Relaxed surfaces of HfZr3 (P63/mmc)

Miller indices refer to the conventional cell with roughly a = 6.5 Å, c = 5.1 Å. A slab's termination, or an adsorbate's site, needn't be the most stable one. Unless it was free, the lattice is the bulk crystal's, which may come from another functional.

A (0001) slab (4 Hf and 12 Zr atoms), relaxed in RPBE:
16
Lattice="6.5073 0 0 -3.2537 5.6355 0 0 0 22.775" pbc="T T F"
Zr 1.654 0.955 7.622
Zr 4.853 0.955 7.622
Zr 3.254 3.725 7.622
Hf 0 3.757 7.585
Zr 0 1.89 10.017
Zr -1.617 4.691 10.017
Zr 1.617 4.691 10.017
Hf 3.254 1.879 10.067
Hf 0 3.757 12.708
Zr 1.637 0.945 12.758
Zr 4.871 0.945 12.758
Zr 3.254 3.746 12.758
Zr 0 1.91 15.153
Hf 3.254 1.879 15.19
Zr -1.599 4.68 15.153
Zr 1.599 4.68 15.153

A (0001) slab with CO added as an adsorbate (1 C, 4 Hf, 1 O and 12 Zr atoms), relaxed in RPBE with the first 8 atoms held:
18
Lattice="6.5073 0 0 -3.2537 5.6355 0 0 0 22.775" pbc="T T F"
Hf 0 3.757 6.335
Zr 1.654 0.955 6.372
Zr 4.853 0.955 6.372
Zr 3.254 3.725 6.372
Zr 0 1.89 8.767
Hf 3.254 1.879 8.817
Zr -1.617 4.691 8.767
Zr 1.617 4.691 8.767
Zr 4.824 0.972 11.415
Hf 0.026 3.742 11.446
Zr 1.652 0.852 11.537
Zr 3.342 3.78 11.538
Zr -0.008 1.831 13.901
Zr 1.664 4.728 13.902
Hf 3.104 1.965 14.11
Zr -1.396 4.564 14.113
C 1.509 2.886 15.156
O 0.31 3.578 15.372

A (0001) slab with CO added as an adsorbate (1 C, 4 Hf, 1 O and 12 Zr atoms), relaxed in RPBE with the first 8 atoms held:
18
Lattice="6.5073 0 0 -3.2537 5.6355 0 0 0 22.775" pbc="T T F"
Hf 0 3.757 6.335
Zr 1.654 0.955 6.372
Zr 4.853 0.955 6.372
Zr 3.254 3.725 6.372
Zr 0 1.89 8.767
Hf 3.254 1.879 8.817
Zr -1.617 4.691 8.767
Zr 1.617 4.691 8.767
Zr 1.573 0.984 11.43
Zr 4.877 0.849 11.538
Zr 3.263 3.717 11.457
Hf 0.047 3.774 11.502
Hf 3.219 1.807 13.933
Zr -1.628 4.739 13.894
Zr -0.205 1.99 14.116
Zr 1.761 4.553 14.084
C 4.697 2.913 15.166
O 3.476 3.587 15.349
